Relaxed point defects in NbPO5 (P4/n)

Each is one defect in a periodic cell, named by the atoms that it adds and removes. Nearby atoms may have rearranged, and its site needn't be the most stable one. Unless it was free, the lattice is the bulk crystal's, which may come from another functional.

One O vacancy (Nb12O59P12, charge +2), loosely relaxed in r2SCAN+rVV10:
83
Lattice="-6.3691 6.3691 4.0615 -6.3691 -6.3691 4.0615 6.3691 0 8.1231" pbc="T T T"
P -1.589 1.589 2.038
O -0.323 1.304 2.863
O -4.506 -0.375 2.954
O -2.788 1.851 2.955
O -1.582 -1.575 3.161
Nb -4.762 1.593 3.175
Nb -1.585 -1.584 4.947
O -4.774 1.59 5.018
O -7.686 -3.56 5.23
O -1.321 -3.557 5.196
O -3.558 -1.868 5.211
O -5.997 -1.312 5.209
O 0.383 -1.269 5.217
O -1.849 0.379 5.239
O -7.697 2.812 5.232
O -1.289 2.803 5.239
O -3.559 4.485 5.211
O -5.995 5.063 5.207
P -4.781 -1.605 6.076
P 1.594 -1.553 6.098
P -7.965 1.595 6.104
P -1.565 1.59 6.116
P -4.774 4.79 6.075
O -2.866 -4.493 6.909
O -5.06 -2.864 6.909
O -4.49 6.047 6.907
O -4.521 -0.386 6.975
O 1.863 -0.37 7.022
O -10.862 -0.345 6.997
O -6.74 1.327 6.981
O -0.367 1.321 7.023
O -9.209 1.873 6.979
O -2.814 1.86 6.976
O -5.042 3.572 6.973
Nb -4.768 1.595 7.072
O -7.955 -1.603 7.223
O -1.583 -1.611 7.229
O -1.587 4.799 7.228
Nb 1.593 1.593 7.334
Nb -4.78 -4.778 7.387
Nb -7.961 -1.602 9.009
Nb -1.595 -1.595 9.016
O -4.784 1.589 9.003
Nb -1.59 4.783 9.014
O -4.764 -4.777 9.144
O 1.6 1.595 9.126
O -1.879 -5.984 9.309
O -1.322 -3.566 9.318
O -3.566 -1.901 9.276
O 2.801 -1.882 9.314
O -5.991 -1.352 9.278
O 0.374 -1.332 9.316
O -8.262 0.374 9.252
O -1.845 0.375 9.286
O 4.484 0.377 9.289
O -1.302 2.815 9.283
O -3.563 4.544 9.276
P -7.991 1.594 10.121
P -1.615 -4.776 10.197
P -4.778 -1.626 10.159
P 1.591 -1.587 10.191
P -1.566 1.595 10.157
Nb -4.785 1.594 10.893
O -4.507 -0.367 11.001
O -6.763 1.323 11.004
O -2.821 1.867 11.006
O -5.057 3.555 10.995
O -0.35 -5.058 11.051
O -2.807 -4.509 11.104
O -5.041 -2.815 11.076
O 1.32 -2.84 11.062
O -0.363 1.334 11.062
O 1.332 3.559 11.079
O -1.616 -1.588 11.29
O -1.613 4.775 11.289
O -4.793 1.595 12.975
Nb -1.599 -1.593 13.074
Nb -1.601 4.782 13.074
O -3.568 -1.861 13.366
O -5.992 -1.297 13.386
O -1.887 0.381 13.358
P -4.776 -1.599 14.253
Nb -4.784 1.591 14.734

One O vacancy (Nb12O59P12, charge +1, atomic moments summing to 0.9 μB), loosely relaxed in r2SCAN+rVV10:
83
Lattice="-6.3691 6.3691 4.0615 -6.3691 -6.3691 4.0615 6.3691 0 8.1231" pbc="T T T"
P -1.592 1.59 2.029
O -0.323 1.298 2.848
O -4.494 -0.379 2.95
O -2.778 1.855 2.952
O -1.583 -1.571 3.157
Nb -4.758 1.591 3.189
Nb -1.582 -1.585 4.945
O -4.765 1.59 5.01
O -7.685 -3.558 5.224
O -1.327 -3.556 5.192
O -3.558 -1.873 5.206
O -5.997 -1.305 5.206
O 0.384 -1.256 5.209
O -1.849 0.38 5.234
O -7.685 2.813 5.235
O -1.284 2.803 5.235
O -3.559 4.479 5.211
O -5.995 5.07 5.199
P -4.779 -1.6 6.075
P 1.588 -1.558 6.098
P -7.961 1.596 6.114
P -1.568 1.592 6.118
P -4.778 4.785 6.073
O -2.891 -4.479 6.881
O -5.074 -2.865 6.896
O -4.488 6.05 6.895
O -10.855 -0.355 6.997
O -4.508 -0.399 6.979
O 1.872 -0.366 7.009
O -6.758 1.322 7
O -0.355 1.311 7.005
O -9.204 1.879 6.98
O -2.784 1.863 6.997
O -5.057 3.585 6.975
Nb -4.766 1.595 7.122
O -7.955 -1.606 7.223
O -1.584 -1.604 7.224
O -1.591 4.79 7.226
Nb 1.594 1.592 7.323
Nb -4.784 -4.777 7.371
Nb -7.958 -1.598 9.01
Nb -1.597 -1.591 9.012
O -4.779 1.592 8.997
Nb -1.594 4.776 9.015
O -4.761 -4.776 9.129
O 1.61 1.594 9.115
O -1.893 -5.988 9.306
O -1.329 -3.564 9.312
O -3.566 -1.911 9.267
O 2.8 -1.882 9.31
O -5.99 -1.349 9.281
O 0.374 -1.322 9.314
O -8.276 0.372 9.251
O -1.834 0.375 9.286
O 4.479 0.376 9.282
O -1.285 2.815 9.287
O -3.566 4.538 9.276
P -7.993 1.593 10.122
P -1.616 -4.778 10.189
P -4.771 -1.621 10.16
P 1.59 -1.588 10.19
P -1.564 1.596 10.167
Nb -4.789 1.594 10.939
O -4.484 -0.386 11.011
O -6.811 1.325 11.037
O -2.781 1.865 11.04
O -5.081 3.575 11.004
O -0.371 -5.058 11.057
O -2.813 -4.5 11.091
O -5.045 -2.82 11.064
O 1.307 -2.831 11.063
O -0.347 1.322 11.054
O 1.329 3.56 11.073
O -1.613 -1.587 11.288
O -1.612 4.774 11.287
O -4.796 1.595 12.998
Nb -1.6 -1.585 13.074
Nb -1.602 4.775 13.074
O -3.566 -1.87 13.363
O -5.993 -1.299 13.383
O -1.884 0.38 13.361
P -4.775 -1.598 14.249
Nb -4.788 1.59 14.759

One Nb vacancy (Nb11O60P12, charge -5), loosely relaxed in r2SCAN+rVV10:
83
Lattice="-6.3691 6.3691 4.0615 -6.3691 -6.3691 4.0615 6.3691 0 8.1231" pbc="T T T"
P -1.493 1.554 2.148
O -4.477 -0.424 2.923
O -2.792 1.908 2.926
O -0.38 1.176 2.995
O -1.635 -1.629 3.149
Nb -4.747 -4.779 3.165
O -4.723 -4.773 4.888
Nb -1.636 -1.63 4.946
O -4.802 1.588 4.885
O -1.282 -3.567 5.188
O -3.565 -1.895 5.238
O -5.984 -1.289 5.193
O 0.355 -1.296 5.223
O 1.612 1.597 5.236
O -7.667 2.82 5.175
O -1.291 2.827 5.222
O -3.565 4.471 5.188
O -5.977 5.104 5.241
O -7.65 -3.57 5.278
O -1.892 0.363 5.257
P -7.964 1.587 6.019
P 1.562 -1.585 6.098
P -1.596 1.607 6.087
P -4.804 -1.665 6.17
P -4.737 4.855 6.169
O -10.813 -0.375 6.923
O -4.449 -0.339 6.898
O -6.774 1.259 6.908
O -9.156 1.903 6.911
O -2.822 1.942 6.932
O -5.119 3.533 6.89
O 1.853 -0.44 7.048
O -0.442 1.327 7.04
Nb 1.582 1.596 6.973
O -2.741 -4.386 7.063
O -5.164 -2.752 7.058
Nb -4.793 1.596 7.08
O -4.358 5.931 7.064
O -1.572 -1.589 7.238
O -7.994 -1.541 7.207
O -1.584 4.773 7.236
O -4.778 1.596 8.915
Nb -8.012 -1.563 9.004
Nb -1.605 -1.607 9.025
Nb -1.607 4.793 9.024
O 1.551 1.582 9.163
O -1.881 -5.988 9.307
O -1.277 -3.561 9.327
O -3.565 -1.894 9.278
O 2.82 -1.891 9.258
O -6.013 -1.276 9.32
O 0.371 -1.309 9.271
O -8.267 0.383 9.287
O -1.893 0.372 9.281
O 4.467 0.386 9.292
O -1.305 2.82 9.269
O -3.562 4.481 9.319
P 1.607 -1.599 10.133
P -1.582 -4.781 10.199
P -4.784 -1.591 10.156
P -8.045 1.623 10.21
P -1.596 1.6 10.15
O -6.71 1.252 10.945
O -0.353 -5.11 11.028
O 1.287 -2.818 10.985
O -4.415 -0.361 10.983
O -2.834 1.928 10.973
O -5.119 3.543 10.992
O 1.272 3.613 11.044
O -2.743 -4.492 11.128
O -5.059 -2.738 11.108
O -0.429 1.305 11.058
Nb 1.629 1.601 11.09
Nb -4.812 1.583 11.203
O -1.58 -1.625 11.283
O -1.564 4.807 11.283
O -4.786 1.584 12.99
Nb -1.529 -1.646 13.089
Nb -1.536 4.846 13.09
O -3.551 -1.9 13.328
O -5.992 -1.282 13.325
O -1.911 0.367 13.283
P -4.764 -1.592 14.194

One Nb vacancy (Nb11O60P12, charge -4, atomic moments summing to 0.8 μB), loosely relaxed in r2SCAN+rVV10:
83
Lattice="-6.3691 6.3691 4.0615 -6.3691 -6.3691 4.0615 6.3691 0 8.1231" pbc="T T T"
O -1.859 0.38 1.195
P -1.506 1.578 2.129
O -4.478 -0.419 2.923
O -2.778 1.911 2.934
O -0.348 1.231 2.979
Nb -4.752 -4.779 3.169
O -1.621 -1.624 3.154
O -4.729 -4.774 4.893
O -4.796 1.59 4.873
Nb -1.624 -1.617 4.95
O -1.303 -3.566 5.21
O -3.561 -1.895 5.235
O -5.989 -1.314 5.21
O 0.36 -1.304 5.216
O 1.606 1.592 5.245
O -7.665 2.816 5.175
O -1.297 2.823 5.219
O -3.561 4.498 5.212
O -5.987 5.094 5.227
O -7.646 -3.561 5.269
O -1.884 0.366 5.25
P -7.964 1.588 6.029
P 1.567 -1.587 6.099
P -1.594 1.606 6.093
P -4.76 4.842 6.147
P -4.793 -1.658 6.155
O -10.813 -0.376 6.928
O -4.455 -0.348 6.906
O -6.765 1.266 6.911
O -9.154 1.902 6.917
O -2.828 1.936 6.929
O -5.117 3.54 6.899
O -2.772 -4.432 7.044
O -5.133 -2.776 7.048
O -0.445 1.33 7.046
Nb 1.585 1.594 6.99
O -4.42 5.966 7.038
O 1.848 -0.443 7.05
Nb -4.79 1.594 7.102
O -7.988 -1.552 7.211
O -1.576 -1.595 7.231
O -1.595 4.78 7.229
O -4.782 1.595 8.922
Nb -7.987 -1.571 9.007
Nb -1.603 -1.606 9.02
Nb -1.606 4.795 9.017
O 1.574 1.582 9.147
O -1.882 -5.988 9.301
O -1.288 -3.56 9.322
O -3.565 -1.893 9.274
O 2.819 -1.884 9.261
O -6.005 -1.283 9.312
O 0.369 -1.311 9.273
O -8.257 0.378 9.28
O -1.897 0.371 9.277
O -1.314 2.823 9.269
O -3.563 4.487 9.309
P 1.602 -1.597 10.138
P -1.599 1.599 10.145
P -1.584 -4.782 10.197
P -4.778 -1.594 10.159
P -8.033 1.606 10.202
O -0.353 -5.108 11.025
O 1.292 -2.815 10.991
O -4.423 -0.358 10.984
O -6.719 1.253 10.963
O -0.424 1.306 11.047
O -2.832 1.92 10.98
O -5.115 3.538 10.989
O 1.28 3.609 11.042
O -2.742 -4.501 11.132
O -5.056 -2.739 11.11
Nb 1.619 1.6 11.097
Nb -4.806 1.585 11.22
O -1.581 -1.618 11.281
O -1.575 4.808 11.284
O -4.782 1.587 13.002
Nb -1.554 -1.63 13.081
Nb -1.555 4.817 13.083
O -3.552 -1.893 13.326
O -5.994 -1.282 13.326
O -1.901 0.369 13.287
P -4.768 -1.588 14.197

One P vacancy (Nb12O60P11, charge -5), loosely relaxed in r2SCAN+rVV10:
83
Lattice="-6.3691 6.3691 4.0615 -6.3691 -6.3691 4.0615 6.3691 0 8.1231" pbc="T T T"
P -1.56 1.571 2.013
O -4.472 -0.371 2.851
O -0.402 1.147 2.891
O -2.798 1.873 2.88
O -1.582 -1.569 3.063
Nb -4.751 -4.767 3.164
Nb -4.754 1.592 3.154
O -4.789 -4.792 4.945
Nb -1.797 -1.632 4.938
O -4.752 1.612 4.934
O -6.101 -1.056 5.043
O -3.453 -2.125 5.066
O -7.606 -3.581 5.238
O 0.383 -1.268 5.246
O -1.95 0.407 5.25
O -7.673 2.781 5.213
O -1.263 2.813 5.186
O -3.544 4.484 5.204
O -5.953 5.063 5.181
P 1.558 -1.578 6.098
P -7.97 1.557 6.083
P -1.626 1.62 6.09
P -4.76 4.777 6.142
O -2.793 -4.433 6.945
O -6.765 1.225 6.934
O -5.077 3.553 6.942
O -4.44 5.998 6.943
O -10.875 -0.372 6.961
O 1.907 -0.391 7.016
O -0.397 1.321 6.966
O -9.165 1.909 6.997
O -2.785 2.054 6.964
O -5.319 -2.935 7.113
O -4.232 -0.239 7.091
O -7.995 -1.574 7.207
O -1.582 -1.602 7.245
Nb 1.577 1.581 7.162
Nb -4.821 -4.59 7.265
Nb -4.742 1.408 7.269
O -1.591 4.781 7.264
Nb -7.979 -1.593 8.987
Nb -1.622 -1.587 9.049
O 1.573 1.606 8.988
O -4.732 -4.794 9.134
O -4.782 1.6 9.14
Nb -1.607 4.782 9.059
O 0.38 -1.301 9.244
O 4.453 0.389 9.222
O -1.905 -5.99 9.315
O -1.315 -3.578 9.254
O -3.598 -1.887 9.261
O 2.805 -1.906 9.253
O -6.018 -1.258 9.317
O -8.247 0.379 9.292
O -1.88 0.406 9.255
O -7.528 2.782 9.297
O -1.282 2.816 9.304
O -3.55 4.484 9.33
P 1.596 -1.597 10.119
P -1.598 -4.763 10.169
P -4.792 -1.584 10.158
P -7.953 1.612 10.159
P -1.587 1.593 10.164
O -0.37 -5.056 11.018
O -5.089 -2.793 11.035
O 1.277 -2.811 10.988
O -0.37 1.287 11.027
O -2.79 1.882 11.043
O 1.288 3.562 11.032
O -2.791 -4.461 11.06
O -4.472 -0.391 11.052
O -6.768 1.257 11.08
O -5.054 3.573 11.066
O -1.62 -1.611 11.17
Nb -4.797 1.599 11.233
O -1.581 4.768 11.326
Nb -1.384 -1.552 13.029
O -4.779 1.592 13.059
Nb -1.541 4.776 13.162
O -3.578 -1.909 13.331
O -2.038 0.391 13.344
O -6.016 -1.295 13.37
P -4.75 -1.602 14.191

One P vacancy (Nb12O60P11, charge -4, atomic moments summing to 0.9 μB), loosely relaxed in r2SCAN+rVV10:
83
Lattice="-6.3691 6.3691 4.0615 -6.3691 -6.3691 4.0615 6.3691 0 8.1231" pbc="T T T"
P -1.567 1.556 2.017
O -0.408 1.132 2.894
O -2.798 1.861 2.886
Nb -4.758 1.601 3.143
Nb -4.744 -4.787 3.182
O -1.682 -1.623 3.176
O -4.75 1.607 4.926
O -4.763 -4.793 4.962
Nb -1.694 -1.552 5.004
O -6.123 -1.062 5.033
O 1.628 1.543 5.089
O -7.615 -3.602 5.231
O -1.28 -3.551 5.227
O 0.378 -1.272 5.245
O -1.839 0.446 5.24
O -7.69 2.781 5.227
O -1.248 2.851 5.195
O -3.558 4.485 5.2
O -5.99 5.016 5.24
O -3.535 -1.76 5.253
P 1.571 -1.574 6.102
P -7.972 1.539 6.08
P -1.586 1.666 6.106
P -4.759 4.739 6.162
O -4.178 -0.292 6.94
O -6.756 1.211 6.918
O -2.808 -4.463 6.974
O -10.897 -0.379 6.968
O 1.878 -0.4 7.038
O -0.382 1.375 7.007
O -9.162 1.877 7.003
O -2.781 2.035 6.952
O -5.056 3.498 6.953
O -4.466 5.958 6.975
O -5.302 -2.951 7.125
O -8.012 -1.569 7.19
Nb -4.725 1.372 7.216
Nb 1.599 1.594 7.173
O -1.594 4.8 7.23
Nb -4.836 -4.617 7.281
O -1.547 -1.594 7.252
Nb -7.994 -1.568 8.97
O 1.586 1.61 8.999
Nb -1.604 4.787 9.017
Nb -1.616 -1.594 9.068
O -4.77 1.514 9.07
O -1.324 -3.584 9.249
O -3.601 -1.854 9.229
O -1.848 0.403 9.245
O 4.455 0.354 9.245
O -1.88 -5.995 9.311
O 2.823 -1.918 9.277
O 0.393 -1.364 9.259
O -6.025 -1.254 9.293
O -8.257 0.398 9.273
O -1.303 2.826 9.292
O -3.553 4.519 9.311
P -4.797 -1.577 10.131
P 1.608 -1.61 10.142
P -1.585 -4.768 10.166
P -7.982 1.62 10.159
P -1.586 1.598 10.151
O -0.355 -5.043 11.02
O -5.067 -2.788 11.015
O 1.342 -2.809 11.049
O -4.49 -0.388 11.038
O 1.888 -0.367 10.971
O -6.765 1.297 11.041
O -0.378 1.313 11.03
O -2.802 1.874 11.019
O -5.05 3.553 11.022
O 1.283 3.566 11.029
O -2.775 -4.484 11.068
O -1.632 -1.62 11.159
Nb -4.793 1.582 11.232
O -1.58 4.759 11.307
Nb -1.404 -1.569 13.029
O -4.782 1.598 13.045
Nb -1.552 4.759 13.106
O -3.589 -1.893 13.323
O -2.038 0.385 13.327
O -6.024 -1.298 13.356
P -4.762 -1.603 14.186

One interstitial O atom (Nb12O61P12, charge -2), loosely relaxed in r2SCAN+rVV10:
85
Lattice="-6.3691 6.3691 4.0615 -6.3691 -6.3691 4.0615 6.3691 0 8.1231" pbc="T T T"
P -1.609 1.574 2.026
O -0.377 1.381 2.9
O -2.817 1.723 2.942
O -1.564 -1.523 3.16
Nb -4.775 1.503 3.187
Nb -1.603 -1.52 4.95
O -4.815 1.507 4.978
O -4.889 -4.682 5.062
O -7.527 2.807 5.124
O -1.495 2.921 5.103
O -7.848 -3.571 5.196
O -1.476 -3.508 5.167
O -3.564 -1.71 5.196
O -6.001 -1.388 5.205
O -6.017 5.046 5.204
O 0.353 -1.49 5.305
O -8.204 0.401 5.285
O -1.738 0.433 5.265
O -3.649 4.245 5.302
P -1.61 1.763 6.033
P -4.782 -1.574 6.098
P 1.618 -1.547 6.146
P -7.903 1.67 6.078
P -4.839 4.715 6.109
O -9.113 2.169 6.84
O -0.385 1.63 6.949
O -2.852 1.879 6.943
O -4.526 5.972 6.918
O -2.787 -4.631 6.955
O -4.914 -2.805 6.981
O -4.591 -0.356 6.992
O -6.747 1.35 7.017
O -7.817 -1.713 7.123
O 1.619 -0.366 7.096
O -5.189 3.563 7.052
O -1.72 4.789 7.142
Nb -4.766 -4.792 7.208
O -1.626 -1.662 7.228
Nb 1.596 1.63 7.233
Nb -4.777 1.608 7.282
Nb -10.862 1.317 7.404
O -9.507 0.022 8.096
Nb -8.242 -1.31 8.833
Nb -1.626 4.779 8.918
O -4.764 -4.841 9.014
Nb -1.609 -1.633 9.026
O 1.605 1.648 9.029
O -1.633 0.362 9.149
O -4.759 1.599 9.071
O 0.331 4.485 9.063
O -6.09 -1.558 9.176
O -3.582 4.892 9.241
O 2.841 -1.901 9.311
O 0.376 -1.619 9.305
O -3.59 -1.516 9.266
O 4.544 0.35 9.269
O -1.701 2.807 9.314
O -1.581 -3.56 9.389
O -7.534 0.433 9.581
P -4.896 -1.551 10.066
P -1.619 1.529 10.117
P 1.601 -1.77 10.217
P -1.486 -4.826 10.251
P -7.835 1.739 10.255
O -4.793 -2.806 10.941
O -4.925 -0.353 11.036
O 1.752 -0.446 10.991
O -0.364 1.431 10.969
O -4.633 3.558 11.028
O -2.794 -4.856 11.05
O -0.291 -4.834 11.137
O 1.464 -2.93 11.145
O -2.799 1.462 11.07
O 1.421 3.478 11.071
O -1.622 4.781 11.247
O -1.632 -1.523 11.305
O -6.703 1.949 11.253
Nb -4.755 1.585 11.399
Nb -1.604 4.762 13.035
Nb -1.617 -1.577 13.113
O -4.671 1.538 13.178
O -7.842 0.357 13.326
O -3.594 -1.72 13.399
P -4.92 -1.734 14.148
O -5.202 -0.46 14.889

One interstitial O atom (Nb12O61P12, charge -1, atomic moments summing to 0.8 μB), loosely relaxed in r2SCAN+rVV10:
85
Lattice="-6.3691 6.3691 4.0615 -6.3691 -6.3691 4.0615 6.3691 0 8.1231" pbc="T T T"
P -1.606 1.579 2.026
O -0.374 1.388 2.903
O -2.811 1.726 2.944
O -1.574 -1.523 3.144
Nb -4.772 1.518 3.201
Nb -1.607 -1.528 4.933
O -4.89 -4.65 5.036
O -4.805 1.514 4.991
O -7.598 2.807 5.139
O -1.467 2.881 5.13
O -7.836 -3.565 5.195
O -1.481 -3.506 5.165
O -3.569 -1.71 5.192
O -6.006 -1.39 5.223
O -6.008 5.014 5.194
O 0.352 -1.487 5.271
O -8.215 0.391 5.295
O -1.732 0.421 5.27
O -3.625 4.282 5.271
P -4.778 -1.576 6.106
P 1.604 -1.55 6.128
P -7.925 1.658 6.09
P -1.603 1.721 6.071
P -4.823 4.718 6.101
O -2.802 -4.644 6.944
O -9.128 2.109 6.906
O -4.531 5.979 6.905
O -4.912 -2.806 6.992
O -4.59 -0.361 7.003
O -6.747 1.367 7.008
O -0.381 1.608 6.981
O -2.845 1.862 6.961
O -5.14 3.562 7.044
O 1.611 -0.369 7.079
Nb -4.777 -4.79 7.228
O -7.845 -1.725 7.157
O -1.624 -1.655 7.211
O -1.682 4.778 7.153
Nb -10.981 1.452 7.348
Nb -4.782 1.6 7.286
Nb 1.601 1.616 7.252
O -9.545 0.007 8.11
Nb -8.13 -1.457 8.906
Nb -1.624 4.776 8.937
O -4.769 -4.833 9.026
Nb -1.609 -1.619 9.004
O 1.615 1.644 9.045
O -4.767 1.586 9.075
O -6.07 -1.554 9.216
O -1.634 0.368 9.163
O -3.579 4.879 9.242
O 2.834 -1.878 9.294
O 0.373 -1.592 9.277
O -3.585 -1.533 9.271
O 4.561 0.359 9.262
O -1.679 2.813 9.319
O -1.575 -3.554 9.357
O -7.682 0.431 9.438
P -4.863 -1.561 10.105
P -1.611 1.537 10.13
P -1.513 -4.817 10.215
P 1.595 -1.724 10.185
P -7.873 1.715 10.216
O -2.794 -4.845 11.045
O -4.789 -2.814 10.975
O 1.745 -0.428 10.988
O -0.361 1.445 10.987
O -4.679 3.555 11.016
O -0.308 -4.841 11.106
O 1.442 -2.887 11.121
O -4.889 -0.361 11.059
O -2.799 1.479 11.075
O 1.442 3.491 11.083
O -6.717 1.825 11.195
O -1.611 4.794 11.243
O -1.617 -1.529 11.292
Nb -4.755 1.59 11.381
Nb -1.6 4.769 13.033
Nb -1.604 -1.579 13.09
O -6.028 -1.801 13.181
O -4.703 1.573 13.166
O -7.867 0.362 13.309
O -3.576 -1.731 13.388
P -4.879 -1.719 14.169
O -5.057 -0.445 14.966

One interstitial Nb atom (Nb13O60P12, charge +5), loosely relaxed in r2SCAN+rVV10:
85
Lattice="-6.3691 6.3691 4.0615 -6.3691 -6.3691 4.0615 6.3691 0 8.1231" pbc="T T T"
P -1.585 1.565 2.04
O -4.468 -0.297 2.945
O -0.34 1.241 2.886
O -2.784 1.856 2.942
O -1.635 -1.62 3.118
Nb -4.754 1.649 3.238
O -4.641 -4.928 4.692
Nb -1.61 -1.626 4.905
O 1.53 1.564 5.005
O -4.792 1.69 5.048
O -3.585 -1.965 5.2
O 0.365 -1.249 5.162
O -1.947 0.309 5.225
O -1.246 2.66 5.192
O -3.625 4.415 5.209
O -1.254 -3.573 5.276
O -7.649 -3.545 5.288
O -6.018 -1.294 5.251
O -7.893 2.786 5.306
O -6.02 4.933 5.258
P -4.778 -1.618 6.071
P 1.558 -1.543 6.06
P -7.983 1.499 6.1
P -1.605 1.462 6.141
P -4.85 4.663 6.183
O -4.355 6.07 6.666
O -5.125 -2.81 6.984
O -4.449 -0.403 6.955
O 1.875 -0.368 6.971
O -0.395 1.231 7.018
O -6.733 1.286 6.957
O -2.819 1.87 6.97
O -2.824 -4.39 7.067
O -9.207 1.547 7.091
O -1.587 -1.591 7.169
Nb -4.776 1.51 7.213
O -5.041 3.562 7.164
O -1.621 4.724 7.165
Nb -4.816 -4.716 7.316
Nb 1.572 1.575 7.308
O -8.327 -1.198 7.648
Nb -9.855 -0.045 8.511
Nb -1.562 -1.563 8.945
O -4.782 1.525 9.071
O 1.611 1.601 9.083
Nb -1.632 4.766 9.077
O 2.767 -1.773 9.222
O -5.842 -1.271 9.247
O 0.375 -1.158 9.228
O 4.519 0.368 9.249
O -1.925 -5.999 9.26
O -1.272 -3.552 9.254
O -3.488 -1.936 9.299
Nb -7.65 -1.821 9.326
O -1.88 0.389 9.282
O -1.283 2.828 9.26
O -3.57 4.537 9.252
O -8.211 0.399 9.516
P -1.682 -4.748 10.102
P 1.584 -1.404 10.096
P -1.538 1.596 10.142
P -4.648 -1.611 10.207
P -7.917 1.713 10.352
Nb 1.375 -4.52 10.822
O -0.449 -5.061 11.013
O -2.856 -4.441 11.005
O -5.086 -2.803 11.038
O 1.269 -2.652 10.988
O -4.412 -0.359 11.046
O -0.349 1.334 11.05
O -2.779 1.926 11.003
O -5.074 3.564 10.961
O 1.279 3.576 10.979
Nb -4.698 1.63 11.083
O -1.53 -1.641 11.227
O -6.701 1.345 11.173
O -1.577 4.754 11.232
Nb -1.578 -1.621 12.982
O -4.674 1.676 13.07
Nb -1.647 4.766 13.052
O -6.017 -1.294 13.24
O -3.555 -1.901 13.279
O -1.862 0.323 13.294
P -4.811 -1.656 14.08
O -4.583 -0.385 14.986

One interstitial Nb atom (Nb13O60P12, charge +4, atomic moments summing to 0.9 μB), loosely relaxed in r2SCAN+rVV10:
85
Lattice="-6.3691 6.3691 4.0615 -6.3691 -6.3691 4.0615 6.3691 0 8.1231" pbc="T T T"
P -1.582 1.559 2.04
O -4.479 -0.309 2.942
O -0.326 1.219 2.863
O -2.776 1.844 2.949
O -1.653 -1.598 3.116
Nb -4.753 1.642 3.239
O -4.619 -4.901 4.733
Nb -1.613 -1.596 4.904
O 1.571 1.512 4.945
O -4.797 1.655 5.033
O -3.671 4.278 5.127
O -3.581 -1.947 5.205
O 0.362 -1.242 5.177
O -1.952 0.331 5.219
O -1.229 2.677 5.204
O -7.656 -3.544 5.297
O -1.214 -3.52 5.279
O -6.02 -1.311 5.27
O -7.885 2.794 5.308
O -6.049 4.918 5.255
P -4.773 -1.619 6.09
P 1.554 -1.548 6.071
P -7.968 1.508 6.101
P -1.609 1.491 6.13
P -4.834 4.613 6.114
O -4.29 6.021 6.569
O -2.798 -4.41 7.02
O -5.098 -2.832 6.983
O -4.455 -0.411 6.978
O 1.873 -0.369 6.979
O -0.4 1.227 7.011
O -6.723 1.29 6.956
O -2.818 1.876 6.976
O -9.184 1.543 7.091
O -5.049 3.557 7.146
O -1.601 -1.569 7.179
O -1.69 4.758 7.176
Nb -4.784 -4.751 7.25
Nb -4.77 1.515 7.271
Nb 1.557 1.579 7.289
O -8.312 -1.211 7.557
Nb -9.753 -0.096 8.483
Nb -1.584 -1.553 8.956
O -4.77 1.532 9.092
O 1.609 1.593 9.062
Nb -1.646 4.772 9.069
O -1.304 -3.54 9.247
O 2.756 -1.788 9.226
O 0.36 -1.185 9.245
O 4.506 0.373 9.239
O -1.92 -5.99 9.263
O -3.508 -1.903 9.304
Nb -7.723 -1.779 9.319
O -5.874 -1.259 9.262
O -1.885 0.399 9.285
O -1.293 2.834 9.26
O -3.582 4.539 9.252
O -8.072 0.444 9.468
P -1.694 -4.735 10.099
P 1.576 -1.426 10.105
P -1.544 1.604 10.147
P -4.687 -1.595 10.199
P -7.872 1.73 10.318
O -0.467 -5.029 11.021
Nb 1.38 -4.553 10.958
O -2.869 -4.437 11
O -5.088 -2.803 11.031
O 1.277 -2.672 11.001
O -0.349 1.333 11.042
O -2.773 1.927 11.019
O -5.061 3.566 10.98
O 1.255 3.563 10.957
O -4.438 -0.353 11.061
O -6.682 1.403 11.198
Nb -4.692 1.63 11.211
O -1.596 4.761 11.233
O -1.542 -1.637 11.252
Nb -1.588 -1.612 13.012
O -4.655 1.665 13.129
Nb -1.653 4.768 13.052
O -6.032 -1.295 13.229
O -3.568 -1.88 13.291
O -1.841 0.339 13.281
P -4.832 -1.647 14.088
O -4.62 -0.39 15.003
